Relaxed structures from a DFT study of O3 adsorbed on fluorinated α-Al2O3(0001), with 15.3 bridging F per nm²

They can include metastable forms and reference structures, such as a clean host or a free molecule. Learned potentials proposed many of the starting structures, and made any amorphous part.

A slab (Al42F42O45), relaxed in r2SCAN+rVV10 with the first 28 atoms held:
129
Lattice="12.5758 0 0 -6.2879 10.891 0 0 0 23" pbc="T T F"
F 10.91 0.639 5
F 1.387 1.123 5.001
F 3.873 1.349 5.001
F 6.419 2.195 5.001
F 9.472 2.679 5
F -0.618 2.905 5
F 1.928 3.751 5
F 4.981 4.235 5
F 7.466 4.461 5
F -2.563 5.307 5
F 0.489 5.791 5
F 2.975 6.017 5
F 5.521 6.863 5
F -4.002 7.347 5
F -1.516 7.573 5
F 1.03 8.419 5.001
F 4.082 8.903 5
F 6.568 9.129 5
F -3.462 9.975 5
F -0.409 10.459 5
F 2.077 10.684 5
Al 5.391 1.038 5.824
Al 0.899 2.593 5.824
Al 8.984 4.149 5.824
Al 4.492 5.705 5.824
Al 0.001 7.261 5.824
Al -4.49 8.817 5.824
Al 3.594 10.373 5.824
Al 2.696 0.519 6.153
Al 10.78 2.075 6.152
Al 6.289 3.631 6.152
Al 1.797 5.186 6.152
Al -2.694 6.742 6.152
Al 5.39 8.298 6.152
Al 0.899 9.854 6.152
O 4.28 0.076 7.066
O 6.778 0.556 7.066
O 9.605 0.924 7.066
O -0.212 1.632 7.065
O 2.287 2.112 7.066
O 5.113 2.48 7.066
O 7.873 3.188 7.065
O 10.371 3.668 7.065
O 0.622 4.036 7.065
O 3.382 4.744 7.065
O 5.88 5.224 7.065
O 8.706 5.592 7.065
O -1.11 6.3 7.065
O 1.389 6.78 7.065
O 4.215 7.148 7.065
O 6.975 7.855 7.065
O -3.103 8.336 7.065
O -0.276 8.703 7.066
O 2.483 9.412 7.066
O 4.982 9.892 7.065
O -4.768 10.259 7.065
Al 0.001 0 7.88
Al 8.085 1.556 7.882
Al 3.594 3.112 7.882
Al -0.898 4.668 7.881
Al 7.187 6.224 7.881
Al 2.696 7.78 7.881
Al -1.796 9.335 7.881
Al 5.391 1.038 8.426
Al 0.899 2.594 8.425
Al 8.983 4.149 8.426
Al 4.493 5.705 8.425
Al 0.001 7.261 8.426
Al -4.491 8.816 8.425
Al 3.594 10.372 8.426
O 8.362 0.113 9.242
O 11.189 0.482 9.243
O 1.113 0.961 9.241
O 3.87 1.669 9.243
O 6.697 2.038 9.242
O 9.197 2.517 9.242
O -0.621 3.224 9.242
O 2.206 3.594 9.242
O 4.706 4.073 9.242
O 7.464 4.78 9.242
O -2.286 5.15 9.242
O 0.214 5.629 9.242
O 2.973 6.337 9.241
O 5.799 6.706 9.242
O 8.299 7.185 9.242
O -1.519 7.892 9.242
O 1.307 8.262 9.242
O 3.807 8.741 9.243
O 6.565 9.447 9.242
O -3.184 9.817 9.242
O -0.684 10.297 9.243
Al 2.695 0.518 10.161
Al 10.78 2.075 10.163
Al 6.289 3.63 10.164
Al 1.799 5.188 10.16
Al -2.694 6.743 10.164
Al 5.39 8.297 10.164
Al 0.899 9.854 10.164
Al 8.086 1.556 10.477
Al 3.595 3.113 10.478
Al -0.899 4.669 10.477
Al 7.187 6.223 10.477
Al 2.695 7.779 10.477
Al -1.796 9.336 10.477
Al -6.288 10.89 10.474
F 7.057 0.401 11.311
F 9.602 1.242 11.31
F -0.481 1.469 11.31
F 2.56 1.958 11.309
F 5.108 2.798 11.311
F 7.6 3.024 11.311
F -1.927 3.512 11.309
F 0.619 4.348 11.305
F 3.109 4.584 11.306
F 6.159 5.068 11.311
F 8.702 5.911 11.311
F -1.383 6.137 11.31
F 1.665 6.623 11.308
F 4.21 7.466 11.311
F 6.701 7.692 11.311
F -2.825 8.181 11.311
F -0.281 9.023 11.311
F 2.209 9.248 11.311
F 5.261 9.736 11.311
F -4.774 10.58 11.312
F -2.284 10.805 11.31
O 0.916 2.767 13.736
O -0.257 3.212 13.824
O 1.866 3.588 13.799

A slab (Al42F42O45), relaxed in r2SCAN+rVV10 with the first 28 atoms held:
129
Lattice="12.5758 0 0 -6.2879 10.891 0 0 0 23" pbc="T T F"
F 10.91 0.639 5
F 1.387 1.123 5.001
F 3.873 1.349 5.001
F 6.419 2.195 5.001
F 9.472 2.679 5
F -0.618 2.905 5
F 1.928 3.751 5
F 4.981 4.235 5
F 7.466 4.461 5
F -2.563 5.307 5
F 0.489 5.791 5
F 2.975 6.017 5
F 5.521 6.863 5
F -4.002 7.347 5
F -1.516 7.573 5
F 1.03 8.419 5.001
F 4.082 8.903 5
F 6.568 9.129 5
F -3.462 9.975 5
F -0.409 10.459 5
F 2.077 10.684 5
Al 5.391 1.038 5.824
Al 0.899 2.593 5.824
Al 8.984 4.149 5.824
Al 4.492 5.705 5.824
Al 0.001 7.261 5.824
Al -4.49 8.817 5.824
Al 3.594 10.373 5.824
Al 2.696 0.519 6.153
Al 10.78 2.075 6.152
Al 6.289 3.631 6.153
Al 1.797 5.186 6.152
Al -2.694 6.742 6.152
Al 5.39 8.298 6.152
Al 0.899 9.854 6.153
O 4.28 0.076 7.066
O 6.778 0.556 7.066
O 9.605 0.924 7.066
O -0.211 1.632 7.066
O 2.287 2.112 7.066
O 5.114 2.48 7.066
O 7.873 3.188 7.066
O 10.371 3.668 7.066
O 0.622 4.036 7.066
O 3.382 4.744 7.065
O 5.88 5.224 7.066
O 8.707 5.591 7.066
O -1.11 6.3 7.066
O 1.389 6.78 7.066
O 4.215 7.147 7.066
O 6.975 7.856 7.066
O -3.103 8.335 7.066
O -0.276 8.703 7.066
O 2.483 9.412 7.066
O 4.982 9.892 7.066
O -4.768 10.259 7.066
Al 0.001 0 7.881
Al 8.085 1.556 7.881
Al 3.594 3.112 7.879
Al -0.897 4.668 7.881
Al 7.187 6.224 7.881
Al 2.696 7.78 7.881
Al -1.796 9.335 7.881
Al 5.39 1.036 8.426
Al 0.899 2.593 8.426
Al 8.984 4.149 8.426
Al 4.492 5.705 8.425
Al 0.001 7.261 8.426
Al -4.491 8.817 8.426
Al 3.594 10.373 8.426
O 8.361 0.113 9.242
O 11.188 0.483 9.242
O 1.113 0.961 9.242
O 3.87 1.668 9.242
O 6.697 2.038 9.242
O 9.197 2.517 9.242
O -0.621 3.224 9.242
O 2.206 3.595 9.241
O 4.707 4.072 9.24
O 7.464 4.781 9.242
O -2.286 5.15 9.242
O 0.214 5.629 9.241
O 2.972 6.336 9.241
O 5.799 6.706 9.242
O 8.299 7.184 9.242
O -1.52 7.892 9.242
O 1.307 8.262 9.242
O 3.807 8.741 9.242
O 6.565 9.448 9.242
O -3.184 9.817 9.242
O -0.684 10.296 9.242
Al 2.695 0.518 10.165
Al 10.78 2.075 10.164
Al 6.29 3.63 10.158
Al 1.797 5.188 10.162
Al -2.694 6.742 10.163
Al 5.39 8.299 10.164
Al 0.899 9.854 10.164
Al 0.001 0 10.477
Al 8.085 1.556 10.476
Al 3.592 3.109 10.473
Al -0.896 4.668 10.477
Al 7.187 6.225 10.476
Al 2.695 7.78 10.477
Al -1.796 9.335 10.477
F 7.056 0.402 11.311
F 9.599 1.243 11.312
F -0.485 1.469 11.311
F 2.564 1.958 11.311
F 5.108 2.804 11.312
F 7.598 3.025 11.31
F -1.926 3.513 11.311
F 0.62 4.354 11.309
F 3.116 4.584 11.305
F 6.157 5.068 11.311
F 8.701 5.91 11.311
F -1.383 6.136 11.311
F 1.667 6.624 11.31
F 4.21 7.465 11.309
F 6.701 7.692 11.311
F -2.825 8.18 11.311
F -0.281 9.022 11.311
F 2.21 9.249 11.311
F 5.26 9.736 11.311
F -4.773 10.577 11.311
F -2.281 10.804 11.311
O 4.674 4.598 13.838
O 4.386 5.819 13.777
O 3.733 3.773 13.97

A slab (Al42F42O45), relaxed in r2SCAN+rVV10 with the first 28 atoms held:
129
Lattice="12.5758 0 0 -6.2879 10.891 0 0 0 23" pbc="T T F"
F 10.91 0.639 5
F 1.387 1.123 5.001
F 3.873 1.349 5.001
F 6.419 2.195 5.001
F 9.472 2.679 5
F -0.618 2.905 5
F 1.928 3.751 5
F 4.981 4.235 5
F 7.466 4.461 5
F -2.563 5.307 5
F 0.489 5.791 5
F 2.975 6.017 5
F 5.521 6.863 5
F -4.002 7.347 5
F -1.516 7.573 5
F 1.03 8.419 5.001
F 4.082 8.903 5
F 6.568 9.129 5
F -3.462 9.975 5
F -0.409 10.459 5
F 2.077 10.684 5
Al 5.391 1.038 5.824
Al 0.899 2.593 5.824
Al 8.984 4.149 5.824
Al 4.492 5.705 5.824
Al 0.001 7.261 5.824
Al -4.49 8.817 5.824
Al 3.594 10.373 5.824
Al 2.696 0.519 6.153
Al 10.78 2.075 6.152
Al 6.289 3.631 6.153
Al 1.797 5.186 6.152
Al -2.694 6.742 6.152
Al 5.39 8.298 6.152
Al 0.899 9.854 6.153
O 4.28 0.076 7.066
O 6.778 0.556 7.066
O 9.605 0.924 7.066
O -0.212 1.632 7.066
O 2.287 2.112 7.066
O 5.113 2.48 7.066
O 7.873 3.188 7.066
O 10.371 3.668 7.066
O 0.622 4.035 7.066
O 3.381 4.744 7.066
O 5.88 5.224 7.066
O 8.706 5.592 7.066
O -1.11 6.3 7.066
O 1.389 6.78 7.066
O 4.215 7.148 7.066
O 6.975 7.856 7.066
O -3.102 8.336 7.066
O -0.276 8.703 7.066
O 2.483 9.412 7.066
O 4.982 9.891 7.066
O -4.767 10.259 7.066
Al 0.001 0 7.88
Al 8.085 1.556 7.881
Al 3.594 3.112 7.881
Al -0.897 4.668 7.881
Al 7.187 6.224 7.88
Al 2.695 7.779 7.883
Al -1.795 9.336 7.881
Al 5.39 1.038 8.426
Al 0.899 2.593 8.426
Al 8.984 4.149 8.426
Al 4.491 5.705 8.426
Al 0.001 7.26 8.426
Al -4.489 8.817 8.425
Al 3.593 10.373 8.426
O 8.361 0.114 9.241
O 11.188 0.482 9.243
O 1.112 0.961 9.242
O 3.87 1.668 9.242
O 6.697 2.039 9.242
O 9.197 2.517 9.242
O -0.622 3.224 9.242
O 2.206 3.594 9.242
O 4.706 4.073 9.242
O 7.463 4.78 9.242
O -2.286 5.15 9.242
O 0.214 5.628 9.242
O 2.972 6.337 9.243
O 5.8 6.706 9.239
O 8.299 7.185 9.242
O -1.519 7.892 9.242
O 1.307 8.262 9.242
O 3.807 8.741 9.242
O 6.566 9.448 9.241
O -3.184 9.818 9.242
O -0.684 10.297 9.242
Al 2.696 0.519 10.163
Al 10.78 2.075 10.163
Al 6.288 3.631 10.163
Al 1.798 5.186 10.165
Al -2.693 6.742 10.163
Al 5.392 8.299 10.154
Al 0.899 9.855 10.162
Al 0 0 10.476
Al 8.085 1.557 10.476
Al 3.593 3.112 10.477
Al -0.897 4.667 10.476
Al 7.187 6.223 10.475
Al 2.693 7.779 10.482
Al -1.795 9.335 10.476
F 7.055 0.403 11.31
F 9.599 1.243 11.311
F -0.486 1.467 11.312
F 2.565 1.956 11.311
F 5.108 2.799 11.311
F 7.599 3.026 11.311
F -1.926 3.513 11.311
F 0.617 4.352 11.311
F 3.108 4.579 11.309
F 6.157 5.071 11.311
F 8.701 5.911 11.312
F -1.384 6.136 11.311
F 1.663 6.623 11.309
F 4.217 7.461 11.302
F 6.699 7.691 11.312
F -2.824 8.181 11.311
F -0.28 9.023 11.311
F 2.212 9.254 11.306
F 5.261 9.733 11.311
F -4.773 10.577 11.311
F -2.282 10.803 11.311
O 3.97 6.114 13.798
O 3.254 8.147 13.857
O 4.113 7.294 14.204

A slab (Al42F42O45), relaxed in r2SCAN+rVV10 with the first 28 atoms held:
129
Lattice="12.5758 0 0 -6.2879 10.891 0 0 0 23" pbc="T T F"
F 10.91 0.639 5
F 1.387 1.123 5.001
F 3.873 1.349 5.001
F 6.419 2.195 5.001
F 9.472 2.679 5
F -0.618 2.905 5
F 1.928 3.751 5
F 4.981 4.235 5
F 7.466 4.461 5
F -2.563 5.307 5
F 0.489 5.791 5
F 2.975 6.017 5
F 5.521 6.863 5
F -4.002 7.347 5
F -1.516 7.573 5
F 1.03 8.419 5.001
F 4.082 8.903 5
F 6.568 9.129 5
F -3.462 9.975 5
F -0.409 10.459 5
F 2.077 10.684 5
Al 5.391 1.038 5.824
Al 0.899 2.593 5.824
Al 8.984 4.149 5.824
Al 4.492 5.705 5.824
Al 0.001 7.261 5.824
Al -4.49 8.817 5.824
Al 3.594 10.373 5.824
Al 2.696 0.519 6.153
Al 10.78 2.075 6.152
Al 6.289 3.631 6.152
Al 1.797 5.186 6.152
Al -2.694 6.742 6.152
Al 5.39 8.298 6.152
Al 0.899 9.854 6.152
O 4.28 0.076 7.066
O 6.778 0.556 7.066
O 9.605 0.924 7.066
O -0.212 1.632 7.066
O 2.287 2.112 7.066
O 5.113 2.48 7.066
O 7.873 3.188 7.065
O 10.371 3.668 7.066
O 0.622 4.036 7.066
O 3.381 4.744 7.065
O 5.88 5.224 7.065
O 8.707 5.592 7.065
O -1.11 6.3 7.066
O 1.389 6.78 7.066
O 4.215 7.148 7.066
O 6.975 7.856 7.065
O -3.103 8.335 7.066
O -0.276 8.703 7.066
O 2.483 9.412 7.066
O 4.982 9.892 7.066
O -4.768 10.259 7.066
Al 0.001 0 7.881
Al 8.085 1.556 7.88
Al 3.593 3.112 7.881
Al -0.897 4.668 7.881
Al 7.187 6.224 7.88
Al 2.696 7.78 7.881
Al -1.796 9.335 7.881
Al 5.389 1.036 8.425
Al 0.899 2.593 8.426
Al 8.985 4.15 8.425
Al 4.492 5.706 8.425
Al 0.001 7.261 8.426
Al -4.491 8.817 8.426
Al 3.594 10.373 8.426
O 8.362 0.113 9.242
O 11.188 0.483 9.242
O 1.113 0.961 9.242
O 3.871 1.669 9.243
O 6.697 2.038 9.24
O 9.196 2.518 9.242
O -0.621 3.224 9.242
O 2.206 3.594 9.242
O 4.705 4.072 9.238
O 7.464 4.78 9.239
O -2.285 5.15 9.241
O 0.214 5.629 9.242
O 2.972 6.336 9.241
O 5.799 6.707 9.24
O 8.299 7.185 9.242
O -1.519 7.892 9.242
O 1.308 8.262 9.242
O 3.807 8.741 9.242
O 6.565 9.448 9.242
O -3.184 9.818 9.242
O -0.684 10.296 9.242
Al 6.288 3.629 10.15
Al 2.696 0.519 10.163
Al 10.78 2.075 10.163
Al 1.798 5.187 10.163
Al -2.694 6.742 10.163
Al 5.39 8.298 10.164
Al 0.899 9.854 10.163
Al 0.001 0 10.477
Al 8.085 1.557 10.476
Al 3.593 3.113 10.477
Al -0.897 4.668 10.476
Al 7.188 6.226 10.477
Al 2.696 7.78 10.477
Al -1.796 9.335 10.476
F 7.056 0.403 11.311
F 9.599 1.244 11.312
F -0.485 1.469 11.311
F 2.566 1.957 11.312
F 5.111 2.801 11.31
F 7.594 3.026 11.311
F -1.926 3.513 11.31
F 0.618 4.354 11.31
F 3.11 4.582 11.309
F 6.15 5.067 11.296
F 8.701 5.907 11.31
F -1.383 6.136 11.31
F 1.666 6.625 11.31
F 4.21 7.465 11.31
F 6.701 7.693 11.31
F -2.825 8.18 11.31
F -0.281 9.023 11.311
F 2.21 9.249 11.31
F 5.259 9.737 11.31
F -4.772 10.578 11.311
F -2.281 10.804 11.311
O 4.957 4.752 13.839
O 7.093 5.033 13.945
O 6.099 4.269 14.045
